Relaxed surfaces of Na7PO6 (Pna21)

Miller indices refer to the conventional cell with roughly a = 12.9 Å, b = 6.6 Å, c = 8.9 Å. A slab's termination, or an adsorbate's site, needn't be the most stable one. Unless it was free, the lattice is the bulk crystal's, which may come from another functional.

A (100) slab (28 Na, 24 O and 4 P atoms), relaxed in r2SCAN with the first 22 atoms held:
56
Lattice="6.5489 0 0 0 8.8866 0 0 0 27.4268" pbc="T T F"
Na 0.28 7.468 11.576
O 0.066 3.531 11.829
O 2.586 3.578 11.891
P 1.309 4.464 11.882
O 4.739 6.666 12.118
Na 4.315 0.003 12.185
O 1.955 8.756 12.381
Na 4.538 4.501 12.717
O 1.301 5.36 13.147
Na 2.61 1.851 13.413
Na 2.918 6.957 13.542
Na 6.193 2.513 13.885
Na 5.884 6.294 14.014
O 4.576 0.916 14.28
Na 1.263 0.058 14.71
O 5.229 4.313 15.046
Na 1.041 4.447 15.241
O 1.464 2.222 15.309
P 4.584 0.02 15.545
O 5.86 8.021 15.536
O 3.341 7.974 15.598
Na 3.554 3.024 15.851
Na 3.656 2.388 7.411
O 5.253 0.796 7.704
Na 4.882 6.2 7.689
Na 1.701 0.016 8.375
Na 6.342 2.695 8.41
O 4.593 4.193 8.544
O 1.913 2.184 8.807
O 3.799 7.946 8.834
O 6.294 7.676 8.894
P 5.147 8.733 8.91
Na 2.375 4.383 8.988
Na 3.806 2.496 10.122
O 5.259 0.685 10.222
Na 5.576 5.459 10.212
O 1.308 5.414 10.656
Na 2.959 7.106 10.78
Na 0.99 1.53 10.891
Na 4.264 5.973 16.536
Na 6.233 2.663 16.647
O 4.582 0.971 16.771
Na 2.302 1.015 17.215
O 1.985 5.128 17.205
Na 0.531 6.94 17.305
Na 5.65 8.826 18.439
O 3.019 3.232 18.533
P 1.872 4.29 18.517
O 0.524 3.502 18.593
O 5.188 6.628 18.62
O 1.319 8.636 18.883
Na 3.067 7.138 19.017
Na 4.975 4.459 19.052
Na 1.608 1.757 19.738
O 1.979 5.24 19.723
Na 0.382 6.831 20.016

A (100) slab (28 Na, 24 O and 4 P atoms), relaxed in r2SCAN with the first 22 atoms held:
56
Lattice="6.5489 0 0 0 8.8866 0 0 0 27.4533" pbc="T T F"
Na 2.011 0.058 11.485
O 4.594 4.313 11.822
Na 2.234 4.447 12.017
O 1.81 2.222 12.085
P 5.239 0.02 12.321
O 3.963 8.021 12.312
O 6.482 7.974 12.373
Na 6.269 3.024 12.627
Na 5.476 5.819 13.291
Na 3.645 2.646 13.367
O 5.265 0.951 13.568
O 1.284 5.394 13.885
Na 2.904 7.089 14.087
Na 1.073 1.376 14.162
Na 0.28 7.468 14.827
O 0.066 3.531 15.08
O 2.586 3.578 15.142
P 1.309 4.464 15.133
Na 4.315 0.003 15.436
O 4.739 6.666 15.369
O 1.955 8.756 15.632
Na 4.538 4.501 15.968
O 1.837 5.415 7.39
Na 0.288 7.03 7.467
Na 1.862 1.694 7.787
Na 2.937 7.199 8.361
O 3.099 3.478 8.513
Na 5.118 4.575 8.509
O 0.609 3.535 8.587
P 1.874 4.446 8.578
O 5.082 6.8 8.803
O 1.284 8.763 8.916
Na 5.547 0.022 9.067
O 1.965 5.297 9.885
Na 0.594 1.993 10.242
Na 0.335 6.839 10.27
Na 3.689 2.642 10.624
Na 4.055 6.161 10.72
O 5.252 0.93 11.062
O 1.297 5.374 16.391
Na 2.494 1.718 16.733
Na 2.86 7.085 16.83
Na 6.214 2.396 17.183
Na 5.954 6.436 17.211
O 4.584 0.854 17.568
Na 1.002 4.466 18.386
O 5.265 4.319 18.537
O 1.467 2.357 18.651
P 4.675 0.002 18.875
Na 1.431 0.132 18.945
O 3.45 7.922 18.94
O 5.94 7.979 18.866
Na 3.611 2.756 19.092
Na 4.686 6.138 19.666
Na 6.261 2.587 19.986
O 4.712 0.972 20.063

A (011) slab (56 Na, 48 O and 8 P atoms), relaxed in r2SCAN with the first 48 atoms held:
112
Lattice="11.0391 0 0 0 12.9505 0 0 0 23.9088" pbc="T T F"
Na 4.597 1.71 9.901
Na 10.116 4.766 9.901
P 9.97 1.406 10.127
P 4.451 5.069 10.127
O 8.5 1.415 10.629
O 2.98 5.06 10.629
O 10.734 0.159 10.659
O 10.697 2.671 10.652
O 5.177 3.804 10.652
O 5.215 6.317 10.659
P 9.581 7.881 10.655
P 4.062 11.544 10.655
Na 1.504 9.541 10.838
Na 7.023 9.885 10.838
Na 1.602 6.835 10.929
Na 3.889 8.185 10.861
Na 9.408 11.241 10.861
Na 7.122 12.591 10.929
Na 1.96 1.1 11.08
Na 7.48 5.375 11.08
O 8.093 7.829 11.102
O 2.573 11.597 11.102
O 10.315 6.634 11.227
O 10.298 9.146 11.193
O 4.778 10.279 11.193
O 4.796 12.792 11.227
Na 8.085 2.241 12.748
Na 2.566 4.234 12.748
O 2.381 8.38 12.682
O 7.9 11.045 12.682
Na 11.023 3.066 12.901
Na 5.503 3.409 12.901
Na 0.099 0.36 12.968
Na 5.619 6.115 12.968
O 2.004 1.905 13.193
O 7.524 4.57 13.193
Na 0.35 7.575 13.266
Na 7.642 8.717 13.35
Na 4.364 9.412 13.33
Na 9.884 10.013 13.33
Na 2.122 10.709 13.35
Na 5.87 11.85 13.266
Na 3.74 0.436 13.377
Na 9.259 6.04 13.377
O 6.071 1.353 13.845
O 0.552 5.122 13.845
O 9.709 1.642 14.194
O 4.189 4.833 14.194
Na 0.83 2.207 7.596
Na 6.349 4.268 7.596
Na 4.222 0.393 7.713
Na 3.88 3.094 7.714
Na 9.399 3.381 7.714
Na 9.741 6.083 7.713
O 6.296 8.545 7.846
O 0.777 10.881 7.846
O 5.877 2.004 7.964
O 0.358 4.471 7.964
Na 8.307 9.434 7.994
Na 2.787 9.991 7.994
Na 4.473 7.462 8.164
Na 9.993 11.963 8.164
Na 7.584 0.566 8.256
Na 2.065 5.909 8.256
Na 0.436 8.821 8.309
Na 5.955 10.604 8.309
O 9.928 1.365 8.56
O 4.409 5.11 8.56
O 2.59 1.634 8.793
O 8.11 4.841 8.793
Na 7.15 6.986 9.088
O 9.616 7.853 9.094
O 2.399 8.004 9.06
O 7.919 11.421 9.06
O 4.096 11.572 9.094
Na 1.63 12.44 9.088
Na 7.115 2.991 9.726
Na 1.595 3.484 9.726
O 5.755 7.933 14.146
O 0.235 11.493 14.146
Na 3.076 6.875 14.213
Na 8.595 12.551 14.213
O 9.475 8.159 14.561
O 3.956 11.267 14.561
Na 3.246 2.958 15.034
Na 8.766 3.518 15.034
Na 0.634 1.909 15.287
Na 6.153 4.566 15.287
P 6.116 1.313 15.411
P 0.596 5.162 15.411
P 5.684 7.855 15.715
P 0.164 11.57 15.715
O 1.328 6.479 15.791
O 6.847 12.947 15.791
O 4.65 1.332 15.897
O 10.17 5.143 15.897
O 6.927 2.503 15.952
O 1.407 3.972 15.952
Na 2.971 9.664 15.999
Na 8.49 9.761 15.999
Na 8.568 6.676 16.065
O 4.183 7.834 16.088
Na 0.104 8.261 16.099
Na 5.624 11.164 16.099
O 9.703 11.592 16.088
Na 3.048 12.75 16.065
O 6.372 6.575 16.209
O 0.852 12.85 16.209
O 6.397 9.106 16.275
O 0.877 10.319 16.275
Na 8.92 0.834 16.415
Na 3.401 5.641 16.415

A (201) slab (56 Na, 48 O and 8 P atoms), relaxed in r2SCAN with the first 56 atoms held:
112
Lattice="6.5489 0 0 0 21.991 0 0 0 23.6746" pbc="T T F"
O 5.085 0.607 9.588
Na 2.995 1.574 9.622
O 1.464 6.132 9.55
O 4.739 11.603 9.588
Na 0.28 12.57 9.622
O 1.81 17.128 9.55
O 1.301 9.941 9.65
O 1.973 20.937 9.65
O 4.559 4.231 10
O 5.265 15.226 10
Na 3.554 6.461 10.46
Na 6.269 17.457 10.46
O 5.229 7.977 10.569
O 4.594 18.972 10.569
Na 2.202 4.225 10.731
Na 1.073 15.22 10.731
Na 6.179 5.719 10.836
Na 1.041 7.97 10.805
Na 3.645 16.715 10.836
Na 2.234 18.965 10.805
Na 0.356 0.004 10.91
Na 5.884 10.186 10.901
Na 2.918 10.999 10.91
Na 3.939 21.181 10.901
O 1.32 2.142 11.031
Na 5.508 2.365 10.952
O 1.955 13.137 11.031
Na 4.315 13.36 10.952
Na 4.347 8.329 12.643
Na 5.476 19.324 12.643
O 3.208 5.425 12.741
O 0.066 16.421 12.741
O 0.689 5.427 12.819
O 2.586 16.423 12.819
O 1.99 7.635 12.873
O 1.284 18.63 12.873
Na 2.011 0.922 13.024
Na 0.665 3.135 13.032
Na 1.263 11.918 13.024
Na 2.61 14.131 13.032
O 5.86 10.685 13.148
O 3.963 21.68 13.148
O 5.248 1.869 13.183
O 3.341 10.611 13.17
O 4.576 12.865 13.183
O 6.482 21.606 13.17
P 1.965 6.149 13.333
P 1.309 17.144 13.333
P 5.239 0.4 13.677
P 4.584 11.396 13.677
Na 3.631 3.392 13.804
Na 6.193 14.388 13.804
Na 5.285 5.687 14.031
Na 0.37 8.887 14.034
Na 4.538 16.682 14.031
Na 2.904 19.882 14.034
Na 4.022 1.507 7.211
Na 5.801 12.502 7.211
O 0.095 9.163 7.573
O 2.626 9.351 7.601
O 3.18 20.158 7.573
O 0.648 20.346 7.601
O 2.087 0.469 7.681
O 1.187 11.465 7.681
Na 2.673 7.131 7.786
Na 0.602 18.126 7.786
O 5.664 3.438 7.852
O 4.159 14.433 7.852
Na 1.139 4.472 7.993
O 4.458 5.692 7.976
Na 2.136 15.467 7.993
O 5.366 16.687 7.976
O 3.154 3.473 8.077
P 1.3 9.969 8.08
O 0.12 14.468 8.077
P 1.974 20.964 8.08
P 4.463 4.222 8.433
P 5.36 15.218 8.433
Na 0.262 1.538 8.478
Na 6.12 7.205 8.5
Na 4.63 9.644 8.513
Na 3.012 12.534 8.478
Na 3.703 18.201 8.5
Na 5.193 20.639 8.513
O 1.716 2.284 14.924
O 1.993 6.134 14.9
Na 2.997 8.573 14.9
O 1.559 13.28 14.924
O 1.282 17.129 14.9
Na 0.277 19.568 14.9
O 5.108 7.723 15.083
O 4.716 18.718 15.083
O 5.252 0.44 15.25
O 4.571 11.435 15.25
Na 6.12 2.67 15.487
Na 3.703 13.666 15.487
Na 1.002 0.23 15.665
Na 2.273 11.225 15.665
O 4.448 4.039 15.811
O 5.375 15.034 15.811
Na 2.18 4.175 15.934
Na 1.094 15.171 15.934
Na 3.584 1.826 16.057
O 1.254 9.377 16.064
Na 6.239 12.821 16.057
O 2.02 20.372 16.064
Na 4.031 6.179 16.248
Na 0.526 7.304 16.188
Na 5.604 9.642 16.209
Na 5.792 17.175 16.248
Na 2.748 18.299 16.188
Na 4.219 20.638 16.209
